Relaxed point defects in AsInO4 (Pbcn)

Each is one defect in a periodic cell, named by the atoms that it adds and removes. Nearby atoms may have rearranged, and its site needn't be the most stable one. Unless it was free, the lattice is the bulk crystal's, which may come from another functional.

In in place of one O atom (As16In17O63, charge +3), loosely relaxed in r2SCAN:
96
Lattice="0 0 -9.5103 9.4929 0 -4.7551 0 -11.7226 0" pbc="T T T"
In 9.192 -7.67 -13.164
As 9.478 -10.945 -13.135
O 5.944 -9.656 -12.378
O 6.037 -3.735 -12.391
O 6.118 -6.349 -12.206
O 5.819 -0.563 -12.154
O 8.522 -11.148 -11.608
O 8.132 -5.311 -11.62
O 8.179 -7.918 -11.364
O 8.445 -2.082 -11.429
In 7.141 -9.755 -10.662
As 2.379 -6.708 -10.681
As 7.13 -6.632 -10.71
In 4.713 -3.897 -10.699
In 9.48 -3.894 -10.685
As 4.754 -0.86 -10.65
As 9.478 -0.85 -10.741
O 6.076 -7.923 -10.087
O 5.776 -2.11 -9.978
O 1.052 -11.18 -9.89
O 1.377 -8.067 -9.888
O 5.77 -11.211 -9.78
O 1.333 -5.412 -9.805
O 6.095 -5.316 -9.833
O 3.381 -6.451 -9.179
O 8.115 -6.368 -9.209
O 3.729 -0.535 -9.159
O 8.432 -0.533 -9.244
O 3.706 -9.653 -9.082
O 8.392 -9.639 -8.975
O 3.4 -3.834 -8.982
O 8.152 -3.75 -9.014
As 9.411 -10.946 -8.356
In 4.883 -7.797 -8.373
As 4.771 -10.942 -8.295
In 9.426 -7.818 -8.343
As 2.355 -5.091 -8.311
As 7.102 -4.988 -8.342
In 2.357 -2.023 -8.327
In 7.099 -1.965 -8.303
In 2.003 -9.156 -8.018
O 5.773 -9.625 -7.661
O 6.04 -3.756 -7.651
O 1.303 -3.848 -7.634
O 1.335 -6.52 -7.462
O 6.068 -6.349 -7.459
O 1.026 -0.53 -7.476
O 5.735 -0.511 -7.39
O 8.484 -11.168 -6.829
O 3.689 -11.103 -6.794
O 3.349 -5.417 -6.807
O 8.089 -5.301 -6.847
O 3.348 -8.071 -6.709
O 8.151 -7.897 -6.596
O 8.438 -2.066 -6.63
O 3.645 -2.048 -6.596
In 7.107 -9.717 -5.962
As 7.055 -6.622 -5.977
In 4.698 -3.873 -5.971
In 9.478 -3.9 -5.952
As 2.329 -6.726 -5.928
As 4.7 -0.804 -5.91
In 2.454 -9.882 -5.364
O 1.308 -8.047 -5.291
O 6.058 -7.911 -5.262
O 1.03 -2.088 -5.275
O 5.73 -2.06 -5.238
O 0.938 -11.217 -5.102
O 1.309 -5.426 -5.051
O 6.037 -5.296 -5.073
O 5.764 -11.162 -5.05
O 8.077 -6.256 -4.518
O 8.49 -0.489 -4.485
O 3.348 -6.501 -4.444
O 3.697 -0.445 -4.422
O 8.497 -9.595 -4.263
O 3.381 -3.846 -4.263
O 8.127 -3.736 -4.28
O 3.812 -9.604 -3.956
As 2.347 -5.101 -3.562
As 7.062 -4.961 -3.583
In 2.378 -2.025 -3.576
In 7.124 -1.962 -3.609
As 4.906 -10.937 -3.48
In 4.834 -7.792 -3.484
O 1.071 -9.665 -3.076
O 1.307 -3.837 -2.892
O 1.013 -0.532 -2.735
O 1.335 -6.475 -2.649
O 3.372 -5.382 -2.067
O 3.831 -11.228 -2.032
O 3.696 -2.086 -1.859
O 3.414 -7.969 -1.842
In 2.402 -9.821 -1.496
As 0.023 -0.833 -1.232
O 1.043 -2.092 -0.525

In in place of one O atom (As16In17O63, charge +5), loosely relaxed in r2SCAN:
96
Lattice="0 0 -9.5103 9.4929 0 -4.7551 0 -11.7226 0" pbc="T T T"
As 9.35 -10.802 -13.182
In 9.144 -7.695 -13.067
O 5.896 -9.696 -12.39
O 6.077 -3.766 -12.401
O 6.162 -6.397 -12.234
O 5.818 -0.59 -12.192
O 8.622 -11.315 -11.614
O 8.173 -5.365 -11.63
O 8.524 -2.107 -11.471
O 8.196 -7.97 -11.286
O 3.703 -2.131 -11.329
In 7.111 -9.79 -10.667
As 7.134 -6.651 -10.714
In 4.784 -3.927 -10.73
As 4.793 -0.887 -10.685
As 9.341 -0.935 -10.513
O 6.063 -7.948 -10.138
O 1.26 -8.039 -10.011
O 5.814 -2.126 -9.985
O 1.044 -2.084 -9.923
O 5.764 -11.239 -9.804
O 1.391 -5.427 -9.802
O 6.113 -5.352 -9.832
O 1.055 -11.174 -9.702
O 3.751 -9.681 -9.172
O 3.371 -6.619 -9.159
O 8.116 -6.388 -9.207
O 3.721 -0.556 -9.209
O 8.359 -0.569 -9.116
O 8.389 -9.685 -8.978
O 3.507 -3.969 -8.991
O 8.171 -3.743 -9.042
In 2.546 -2.162 -8.448
As 4.721 -10.972 -8.329
As 9.417 -10.925 -8.269
In 2.352 -8.483 -8.287
In 5.101 -7.804 -8.345
In 9.441 -7.82 -8.349
As 2.396 -5.149 -8.307
As 7.15 -4.994 -8.35
In 7.045 -2.019 -8.203
O 5.751 -9.677 -7.68
O 1.371 -3.875 -7.659
O 6.058 -3.792 -7.644
O 0.958 -9.757 -7.489
O 1.372 -6.586 -7.445
O 6.09 -6.301 -7.43
O 5.705 -0.525 -7.421
O 8.14 -5.311 -6.858
O 3.638 -11.165 -6.843
O 3.373 -5.45 -6.801
O 8.5 -11.162 -6.742
O 8.111 -7.929 -6.661
O 3.459 -8.052 -6.585
O 3.629 -2.089 -6.636
O 8.465 -2.083 -6.569
In 7.037 -9.72 -5.992
As 7.1 -6.628 -5.974
In 0.023 -3.946 -5.969
In 4.711 -3.916 -5.955
As 4.681 -0.829 -5.945
As 2.389 -6.723 -5.844
In 2.379 -9.893 -5.558
O 6.079 -7.904 -5.265
O 1.052 -2.092 -5.286
O 5.736 -2.09 -5.306
O 1.365 -8.022 -5.221
O 5.752 -11.204 -5.083
O 1.354 -5.398 -5.052
O 6.097 -5.299 -5.077
O 0.919 -11.309 -5.035
O 8.147 -6.267 -4.54
O 3.698 -0.512 -4.45
O 3.404 -6.438 -4.404
O 8.502 -0.508 -4.417
O 8.348 -9.555 -4.246
O 3.408 -3.814 -4.244
O 8.178 -3.749 -4.245
O 3.763 -9.661 -4.069
As 7.104 -4.994 -3.592
In 7.094 -1.996 -3.647
As 4.853 -10.963 -3.536
In 4.815 -7.842 -3.51
As 2.37 -5.056 -3.548
In 2.409 -2.007 -3.535
O 1.046 -9.659 -3.023
O 1.332 -3.797 -2.864
O 1.325 -6.418 -2.681
O 1.031 -0.516 -2.636
O 3.81 -11.287 -2.079
O 3.389 -5.391 -2.052
O 3.364 -8.001 -1.901
In 2.411 -9.881 -1.492
As 2.363 -6.713 -1.248
In 0.012 -3.928 -1.168
As 0.022 -0.85 -1.16

In in place of one O atom (As16In17O63, charge -1), loosely relaxed in r2SCAN:
96
Lattice="0 0 -9.5103 9.4929 0 -4.7551 0 -11.7226 0" pbc="T T T"
O 6.038 -3.802 -12.445
O 5.582 -0.638 -12.267
O 6.117 -6.39 -12.209
O 7.753 -11.353 -11.638
O 8.135 -5.31 -11.58
O 8.165 -7.917 -11.399
O 8.113 -2.283 -11.299
O 3.627 -2.073 -11.228
As 8.842 -0.729 -10.892
In 7.073 -9.672 -10.683
As 2.392 -6.678 -10.695
As 7.136 -6.655 -10.715
In 4.774 -3.889 -10.72
As 4.737 -0.775 -10.689
O 1.324 -7.919 -10.053
O 1.042 -11.221 -9.953
O 6.065 -7.9 -10.032
O 5.75 -2.06 -10.003
O 5.752 -11.152 -9.819
O 1.353 -5.344 -9.843
O 6.103 -5.331 -9.829
O 3.378 -6.389 -9.178
O 8.132 -6.397 -9.206
O 3.763 -0.474 -9.203
O 8.38 -0.479 -9.176
O 8.517 -9.607 -9.087
O 3.723 -9.612 -9.001
O 3.404 -3.798 -9.044
O 8.162 -3.817 -8.986
In 2.298 -2.003 -8.726
As 4.76 -10.877 -8.319
As 0.161 -10.833 -8.347
In 0.021 -7.782 -8.335
In 4.749 -7.821 -8.335
As 7.107 -5.058 -8.323
As 2.338 -5.033 -8.333
In 7.078 -2.005 -8.347
O 1.213 -9.44 -7.715
O 1.25 -3.811 -7.71
O 5.804 -9.622 -7.625
O 6.047 -3.814 -7.645
O 1.377 -6.375 -7.433
O 6.101 -6.407 -7.447
O 5.804 -0.493 -7.433
O 8.477 -11.145 -6.905
O 3.751 -11.16 -6.796
O 8.123 -5.366 -6.835
O 3.374 -5.263 -6.823
O 8.423 -2.111 -6.764
O 8.163 -7.941 -6.64
O 3.498 -7.838 -6.593
O 3.847 -2.086 -6.604
In 1.889 -0.938 -6.39
As 9.397 -0.798 -6.056
In 2.413 -9.566 -5.958
In 9.429 -3.92 -5.987
In 7.171 -9.759 -5.929
As 7.115 -6.7 -5.946
As 2.401 -6.606 -5.939
In 0.034 -3.872 -5.912
In 4.759 -3.896 -5.895
As 4.876 -0.829 -5.917
O 1.351 -7.849 -5.253
O 5.894 -2.103 -5.284
O 6.097 -7.964 -5.246
O 6.11 -5.355 -5.078
O 1.408 -5.307 -5.051
O 1.182 -2.343 -5.057
O 5.782 -11.196 -5.034
O 1.2 -11.016 -5.043
O 8.434 -0.642 -4.599
O 8.136 -6.387 -4.455
O 3.704 -0.564 -4.502
O 3.44 -6.371 -4.443
O 3.709 -9.622 -4.267
O 8.547 -9.602 -4.288
O 8.152 -3.794 -4.28
O 3.501 -3.801 -4.144
As 0.081 -10.866 -3.651
As 4.694 -10.905 -3.568
In 0.015 -7.817 -3.564
In 4.756 -7.84 -3.557
As 7.12 -5.04 -3.575
In 7.115 -1.967 -3.622
As 2.424 -5.066 -3.544
In 2.349 -2.052 -3.38
O 5.739 -9.652 -2.886
O 1.031 -9.585 -2.862
O 1.361 -3.882 -2.81
O 0.976 -0.507 -2.78
O 1.414 -6.425 -2.708
O 3.677 -11.181 -2.083
O 3.433 -5.366 -2.042
O 3.454 -7.942 -1.844
In 2.362 -9.722 -1.189
O 1.01 -2.113 -0.806

In in place of one O atom (As16In17O63, charge +2, atomic moments summing to 0.9 μB), loosely relaxed in r2SCAN:
96
Lattice="0 0 -9.5103 9.4929 0 -4.7551 0 -11.7226 0" pbc="T T T"
In 9.199 -7.702 -13.155
As 9.446 -10.912 -13.127
O 5.901 -9.657 -12.367
O 6.042 -3.742 -12.389
O 6.119 -6.363 -12.207
O 5.801 -0.57 -12.166
O 8.437 -11.227 -11.593
O 8.131 -5.32 -11.613
O 8.179 -7.925 -11.352
O 8.42 -2.124 -11.405
In 7.141 -9.772 -10.674
As 2.381 -6.707 -10.68
As 7.126 -6.64 -10.706
In 4.717 -3.892 -10.694
In 9.485 -3.902 -10.684
As 4.75 -0.864 -10.659
As 9.459 -0.871 -10.748
O 6.075 -7.927 -10.076
O 1.058 -11.2 -9.953
O 5.775 -2.112 -9.981
O 1.381 -8.064 -9.897
O 5.762 -11.216 -9.791
O 1.335 -5.408 -9.805
O 6.096 -5.317 -9.831
O 3.383 -6.444 -9.179
O 8.116 -6.368 -9.207
O 3.732 -0.546 -9.164
O 8.419 -0.549 -9.236
O 3.707 -9.661 -9.077
O 8.387 -9.639 -8.983
O 3.393 -3.822 -8.989
O 8.158 -3.759 -9.008
As 9.403 -10.956 -8.367
In 4.881 -7.792 -8.36
As 4.774 -10.955 -8.299
In 9.438 -7.819 -8.346
As 2.352 -5.078 -8.309
As 7.107 -4.993 -8.337
In 2.347 -2.014 -8.316
In 7.11 -1.972 -8.302
In 2.019 -9.133 -7.991
O 5.775 -9.631 -7.67
O 6.044 -3.757 -7.652
O 1.294 -3.837 -7.642
O 1.349 -6.485 -7.451
O 6.077 -6.341 -7.457
O 1.012 -0.608 -7.444
O 5.759 -0.522 -7.401
O 8.476 -11.174 -6.844
O 3.722 -11.137 -6.798
O 3.359 -5.364 -6.807
O 8.097 -5.295 -6.839
O 3.424 -7.977 -6.671
O 8.15 -7.89 -6.616
O 3.666 -2.061 -6.599
O 8.447 -2.068 -6.625
In 7.101 -9.719 -5.98
As 7.067 -6.623 -5.975
In 4.711 -3.865 -5.959
As 2.363 -6.69 -5.921
In 9.486 -3.89 -5.944
As 4.715 -0.808 -5.918
In 2.417 -9.864 -5.42
O 6.058 -7.903 -5.269
O 1.006 -2.107 -5.25
O 1.336 -7.98 -5.249
O 5.751 -2.061 -5.238
O 0.914 -11.226 -5.109
O 6.05 -5.294 -5.071
O 5.766 -11.167 -5.049
O 1.334 -5.385 -5.043
O 8.087 -6.27 -4.508
O 8.492 -0.489 -4.494
O 3.377 -6.448 -4.429
O 3.701 -0.464 -4.431
O 8.401 -9.573 -4.289
O 8.132 -3.743 -4.273
O 3.4 -3.822 -4.242
O 3.787 -9.618 -3.995
As 7.069 -4.969 -3.578
In 2.371 -2.014 -3.581
In 7.142 -1.955 -3.601
As 4.881 -10.942 -3.494
In 4.819 -7.803 -3.502
As 2.363 -5.081 -3.549
O 1.061 -9.67 -3.084
O 1.319 -3.827 -2.875
O 1.002 -0.547 -2.761
O 1.344 -6.462 -2.648
O 3.381 -5.375 -2.053
O 3.814 -11.236 -2.041
O 3.693 -2.092 -1.862
O 3.411 -7.974 -1.848
In 2.384 -9.831 -1.492
As 0.038 -0.823 -1.232
O 1.051 -2.095 -0.529

In in place of one O atom (As16In17O63, charge +4, atomic moments summing to 0.7 μB), loosely relaxed in r2SCAN:
96
Lattice="0 0 -9.5103 9.4929 0 -4.7551 0 -11.7226 0" pbc="T T T"
As 9.292 -10.786 -13.172
In 9.135 -7.694 -13.067
O 5.88 -9.685 -12.384
O 6.055 -3.771 -12.397
O 6.144 -6.4 -12.223
O 5.809 -0.582 -12.184
O 8.496 -11.215 -11.662
O 8.155 -5.364 -11.621
O 8.479 -2.162 -11.423
O 8.189 -7.96 -11.287
O 3.7 -2.127 -11.334
In 7.122 -9.804 -10.675
As 7.127 -6.651 -10.705
In 4.768 -3.92 -10.714
As 4.779 -0.882 -10.683
O 6.068 -7.954 -10.121
O 1.256 -8.024 -10.013
O 5.807 -2.123 -9.994
O 1.027 -2.078 -9.903
O 5.755 -11.244 -9.802
O 1.39 -5.426 -9.802
O 6.106 -5.346 -9.825
O 1.009 -11.17 -9.701
O 3.739 -9.696 -9.165
O 3.367 -6.615 -9.153
O 8.108 -6.388 -9.196
O 3.712 -0.57 -9.197
O 8.49 -0.578 -9.231
O 8.397 -9.689 -8.995
O 3.485 -3.935 -8.98
O 8.186 -3.76 -9.017
In 9.435 -7.841 -8.351
In 2.486 -2.13 -8.379
As 4.723 -10.985 -8.328
As 9.433 -10.954 -8.325
In 2.347 -8.482 -8.297
In 5.097 -7.807 -8.336
As 2.39 -5.133 -8.309
As 7.139 -4.984 -8.336
In 7.127 -1.973 -8.293
O 5.749 -9.68 -7.685
O 1.342 -3.884 -7.655
O 6.076 -3.749 -7.65
O 0.955 -9.764 -7.5
O 1.368 -6.592 -7.445
O 6.066 -6.282 -7.424
O 5.727 -0.535 -7.43
O 3.667 -11.177 -6.837
O 8.473 -11.205 -6.801
O 3.362 -5.436 -6.801
O 8.125 -5.312 -6.841
O 8.097 -7.917 -6.674
O 3.456 -8.045 -6.594
O 3.652 -2.086 -6.618
O 8.481 -2.09 -6.598
In 7.06 -9.729 -6.025
As 7.083 -6.628 -5.972
In 4.729 -3.896 -5.961
In 0.009 -3.954 -5.945
As 0.049 -0.951 -5.932
As 4.721 -0.833 -5.933
As 2.381 -6.715 -5.842
In 2.407 -9.873 -5.591
O 6.058 -7.913 -5.285
O 5.764 -2.087 -5.274
O 1.367 -8.021 -5.223
O 1.067 -2.203 -5.19
O 5.768 -11.191 -5.08
O 6.073 -5.31 -5.069
O 1.027 -11.265 -4.992
O 1.353 -5.402 -5.045
O 8.121 -6.275 -4.53
O 3.405 -6.446 -4.403
O 3.731 -0.515 -4.443
O 8.477 -0.505 -4.431
O 8.36 -9.517 -4.312
O 8.155 -3.762 -4.252
O 3.422 -3.828 -4.235
O 3.759 -9.661 -4.074
As 7.083 -4.997 -3.584
In 7.117 -1.996 -3.588
As 4.852 -10.96 -3.534
In 4.812 -7.853 -3.512
As 2.38 -5.062 -3.541
In 2.406 -2.007 -3.532
O 0.991 -9.649 -2.961
O 1.357 -3.817 -2.826
O 1.335 -6.433 -2.687
O 1.056 -0.51 -2.616
O 3.799 -11.283 -2.074
O 3.405 -5.408 -2.044
O 3.367 -8.017 -1.884
In 2.39 -9.898 -1.487
As 2.366 -6.717 -1.25
In 0.004 -3.916 -1.161
As 0.016 -0.84 -1.17

In in place of one As atom (As15In17O64, charge -2), loosely relaxed in r2SCAN:
96
Lattice="0 0 -9.5103 9.4929 0 -4.7551 0 -11.7226 0" pbc="T T T"
In 7.163 -1.955 -13.078
O 5.764 -9.651 -12.371
O 6.075 -3.78 -12.399
O 6.108 -6.405 -12.207
O 5.74 -0.552 -12.213
O 8.13 -5.339 -11.584
O 8.336 -11.339 -11.429
O 8.433 -2.157 -11.36
O 8.181 -7.928 -11.328
In 7.15 -9.771 -10.704
As 7.112 -6.688 -10.694
In 4.747 -3.872 -10.701
As 9.46 -0.852 -10.686
As 4.746 -0.818 -10.7
O 1.313 -7.929 -10.073
O 1.157 -11.338 -9.975
O 6.066 -7.947 -10.015
O 5.794 -2.082 -10.023
O 5.762 -11.204 -9.816
O 1.363 -5.34 -9.817
O 6.088 -5.335 -9.834
O 3.386 -6.405 -9.195
O 8.12 -6.385 -9.196
O 3.753 -0.551 -9.189
O 8.482 -0.562 -9.145
O 3.729 -9.65 -9.03
O 8.442 -9.637 -8.986
O 3.418 -3.781 -9.004
O 8.144 -3.803 -9.018
As 4.752 -10.911 -8.323
In 0.002 -10.833 -8.323
In 4.74 -7.854 -8.309
In 0 -7.801 -8.323
As 2.377 -5.039 -8.318
As 7.1 -5.04 -8.33
In 2.331 -1.956 -8.324
In 7.136 -1.974 -8.324
O 6.055 -3.771 -7.662
O 5.799 -9.649 -7.638
O 1.215 -9.353 -7.596
O 1.329 -3.791 -7.642
O 6.074 -6.36 -7.456
O 1.376 -6.368 -7.428
O 5.773 -0.532 -7.435
O 1.09 -0.652 -7.288
O 3.743 -11.184 -6.827
O 8.499 -11.181 -6.834
O 3.404 -5.308 -6.823
O 8.107 -5.311 -6.827
O 8.12 -7.895 -6.693
O 8.514 -2.135 -6.72
O 3.48 -7.898 -6.573
O 3.708 -2.079 -6.633
In 7.143 -9.736 -5.95
As 7.094 -6.667 -5.957
In 9.488 -3.898 -5.952
In 2.351 -9.734 -5.937
As 2.399 -6.666 -5.934
In 0.005 -3.898 -5.94
In 4.747 -3.863 -5.945
As 4.746 -0.815 -5.946
O 6.014 -7.899 -5.317
O 5.784 -2.079 -5.258
O 1.375 -7.894 -5.197
O 0.978 -2.135 -5.171
O 0.993 -11.183 -5.058
O 5.748 -11.184 -5.064
O 1.386 -5.309 -5.064
O 6.09 -5.309 -5.068
O 8.4 -0.647 -4.605
O 8.118 -6.367 -4.463
O 3.719 -0.532 -4.456
O 3.421 -6.359 -4.435
O 3.694 -9.649 -4.252
O 8.279 -9.354 -4.293
O 8.164 -3.791 -4.251
O 3.438 -3.77 -4.229
As 0 -10.92 -3.568
As 4.741 -10.911 -3.567
In 4.753 -7.854 -3.582
In 0.001 -7.843 -3.568
As 2.393 -5.04 -3.561
As 7.116 -5.038 -3.573
In 2.357 -1.974 -3.567
O 1.053 -9.638 -2.907
O 1.349 -3.803 -2.873
O 1.374 -6.385 -2.695
O 1.01 -0.563 -2.747
O 3.731 -11.204 -2.075
O 3.405 -5.335 -2.057
O 3.428 -7.948 -1.876
O 3.698 -2.082 -1.867
In 2.345 -9.771 -1.189
As 2.382 -6.689 -1.197
As 0.031 -0.851 -1.207
O 1.057 -2.156 -0.529

In in place of one As atom (As15In17O64, charge -1, atomic moments summing to 0.9 μB), loosely relaxed in r2SCAN:
96
Lattice="0 0 -9.5103 9.4929 0 -4.7551 0 -11.7226 0" pbc="T T T"
In 7.152 -1.967 -13.075
O 5.803 -9.65 -12.387
O 6.073 -3.783 -12.399
O 6.113 -6.406 -12.209
O 5.75 -0.552 -12.21
O 8.136 -5.343 -11.592
O 8.349 -11.314 -11.425
O 8.44 -2.145 -11.365
O 8.185 -7.937 -11.344
In 7.138 -9.769 -10.677
As 7.118 -6.686 -10.7
In 4.747 -3.875 -10.701
As 4.746 -0.819 -10.7
As 9.452 -0.846 -10.674
O 1.309 -7.938 -10.056
O 1.144 -11.314 -9.976
O 6.068 -7.947 -10.026
O 1.053 -2.145 -10.036
O 5.795 -2.079 -10.024
O 5.747 -11.197 -9.815
O 1.357 -5.343 -9.81
O 6.094 -5.336 -9.837
O 3.38 -6.406 -9.193
O 8.125 -6.389 -9.203
O 3.743 -0.551 -9.19
O 8.477 -0.558 -9.14
O 3.69 -9.651 -9.013
O 8.436 -9.634 -8.974
O 3.42 -3.783 -9.002
O 8.148 -3.799 -9.015
In 0 -10.871 -8.323
As 4.732 -10.914 -8.325
In 4.737 -7.85 -8.327
In 0 -7.738 -8.324
As 2.381 -5.037 -8.315
As 7.103 -5.043 -8.333
In 2.342 -1.968 -8.327
In 7.122 -1.978 -8.325
O 5.781 -9.645 -7.658
O 6.056 -3.778 -7.661
O 1.224 -9.367 -7.634
O 1.332 -3.79 -7.636
O 6.078 -6.374 -7.459
O 1.377 -6.366 -7.422
O 5.765 -0.525 -7.437
O 1.091 -0.64 -7.285
O 3.734 -11.18 -6.821
O 8.505 -11.171 -6.827
O 3.405 -5.321 -6.82
O 8.112 -5.318 -6.832
O 8.13 -7.911 -6.675
O 8.502 -2.12 -6.709
O 3.455 -7.919 -6.591
O 3.706 -2.079 -6.629
In 7.121 -9.742 -5.993
As 7.097 -6.668 -5.964
In 9.49 -3.899 -5.954
In 2.373 -9.742 -5.895
As 2.395 -6.668 -5.928
In 0.004 -3.899 -5.938
In 4.747 -3.868 -5.946
As 4.746 -0.818 -5.945
O 6.036 -7.918 -5.301
O 5.786 -2.079 -5.261
O 1.363 -7.911 -5.217
O 0.99 -2.12 -5.182
O 0.989 -11.171 -5.065
O 5.758 -11.18 -5.069
O 1.381 -5.318 -5.06
O 6.089 -5.32 -5.072
O 8.401 -0.638 -4.607
O 8.116 -6.366 -4.47
O 3.727 -0.524 -4.453
O 3.415 -6.374 -4.432
O 8.27 -9.366 -4.255
O 8.16 -3.79 -4.257
O 3.712 -9.644 -4.232
O 3.437 -3.778 -4.23
As 0 -10.911 -3.568
As 4.761 -10.914 -3.565
In 0 -7.837 -3.568
In 4.758 -7.849 -3.565
As 2.39 -5.043 -3.558
As 7.112 -5.037 -3.576
In 2.371 -1.977 -3.566
O 1.059 -9.634 -2.918
O 1.346 -3.8 -2.876
O 1.016 -0.558 -2.752
O 1.369 -6.39 -2.689
O 3.746 -11.197 -2.075
O 3.4 -5.337 -2.055
O 3.425 -7.947 -1.865
O 3.697 -2.079 -1.866
In 2.356 -9.769 -1.215
As 2.376 -6.687 -1.191
As 0.041 -0.845 -1.218
